Relaxed point defects in Ca2MnN2 (C2/m)

Each is one defect in a periodic cell, named by the atoms that it adds and removes. Nearby atoms may have rearranged, and its site needn't be the most stable one. Unless it was free, the lattice is the bulk crystal's, which may come from another functional.

One interstitial He atom (Ca24HeMn12N24), relaxed in r2SCAN with the lattice free:
61
Lattice="3.2826 -4.9823 -5.7083 7.6041 -5.0015 5.9047 -22.807 0.0339 -17.6905" pbc="T T T"
N -16.527 -4.965 -19.296
N -18.988 -2.465 -18.393
N -13.561 -4.992 -18.302
Ca -13.518 -7.457 -18.049
Ca -15.78 -4.955 -16.941
Ca -17.948 -2.453 -16.185
Ca -12.467 -4.958 -15.992
N -12.747 -7.459 -15.777
Mn -19.989 0.025 -15.505
He -16.694 -2.754 -14.454
Mn -12.552 -7.467 -13.874
N -14.328 -2.479 -13.536
N -8.91 -4.974 -13.403
Ca -14.612 -4.973 -13.283
Ca -9.153 -7.47 -13.228
N -11.393 -2.485 -12.488
Ca -11.298 -4.968 -12.378
N -5.953 -4.975 -12.408
Ca -5.858 -7.478 -12.3
Ca -13.607 -2.479 -11.15
N -13.536 -4.966 -11.003
Ca -8.166 -4.983 -11.048
N -8.068 -7.468 -10.939
Ca -10.309 -2.489 -10.191
Ca -4.869 -4.979 -10.108
N -10.571 -4.987 -10.006
N -5.082 -7.472 -9.945
Mn -6.881 -7.463 -9.54
Mn -6.938 -2.485 -9.507
Mn -10.396 -4.987 -8.09
Mn -4.907 -7.484 -8.011
Mn 0.475 -5.059 -7.884
N -6.751 -2.495 -7.592
N -1.334 -4.997 -7.484
Ca -7.011 -4.992 -7.403
Ca -1.556 -7.485 -7.301
N -3.798 -2.488 -6.591
Ca -3.699 -4.989 -6.471
N 1.641 -4.975 -6.489
Ca 1.736 -7.481 -6.375
Ca -6.019 -2.491 -5.231
N -5.925 -4.995 -5.11
Ca -0.594 -4.992 -5.117
N -0.483 -7.488 -5.003
Ca -2.715 -2.484 -4.285
Ca 2.727 -4.993 -4.191
N -2.967 -4.985 -4.114
N 2.476 -7.485 -4.01
Mn -4.777 -4.986 -3.705
Mn 0.642 -2.486 -3.574
Mn 6.103 -9.96 -3.502
Mn -2.777 -5.006 -2.199
Mn 2.661 -7.491 -2.094
N 0.844 -2.497 -1.665
Ca 0.594 -4.997 -1.499
Ca 6.017 -7.495 -1.411
Ca 3.897 -4.999 -0.57
Ca 1.563 -2.498 0.682
N 1.684 -4.987 0.794
N 7.119 -7.489 0.902
N 4.638 -4.978 1.811
